Relaxed surfaces of Y2Nb2O7 (I41md)

Miller indices refer to the conventional cell with roughly a = 7.3 Å, c = 10.3 Å. A slab's termination, or an adsorbate's site, needn't be the most stable one. Unless it was free, the lattice is the bulk crystal's, which may come from another functional.

A (101) slab (8 Nb, 28 O and 8 Y atoms), relaxed in r2SCAN with the first 19 atoms held:
44
Lattice="7.2163 0 0 -3.6081 6.3193 0 0 0 25.6732" pbc="T T F"
O 3.608 2.229 10.446
Nb 0 0.086 10.855
Y 3.608 0.154 11.246
Y -1.841 3.334 11.215
Y 1.841 3.334 11.215
O 0 4.358 11.927
O 1.531 0.993 12.045
O 5.685 0.993 12.045
O 3.608 4.605 12.099
O 3.608 0.415 13.58
O 2.018 3.089 13.574
O 5.198 3.089 13.574
Nb 1.559 1.045 14.018
Nb 5.657 1.045 14.018
Y 0 4.455 14.147
Nb 3.608 4.065 14.219
O 0 2.064 14.727
O -2.077 5.497 14.656
O 2.077 5.497 14.656
O 1.443 1.007 7.545
O 5.773 1.007 7.545
O 3.608 4.848 7.483
Y 3.608 2.215 8.26
Nb 0 1.958 8.516
Nb -2.068 5.565 8.493
Nb 2.068 5.565 8.493
O 0 6.226 8.649
O -1.612 3.428 8.68
O 1.612 3.428 8.68
O 0 2.177 10.441
O -1.814 5.418 10.429
O 1.814 5.418 10.429
O 2.136 1.317 16.022
O 5.08 1.317 16.022
O 3.608 3.863 16.061
O 0 4.364 16.357
Y -1.784 5.496 17.036
Y 1.784 5.496 17.036
Y 0 2.234 17.054
Nb 3.608 2.141 17.382
O 0 0.131 17.674
O 2.069 3.065 18.01
O 5.147 3.065 18.01
O 3.608 0.346 18.061
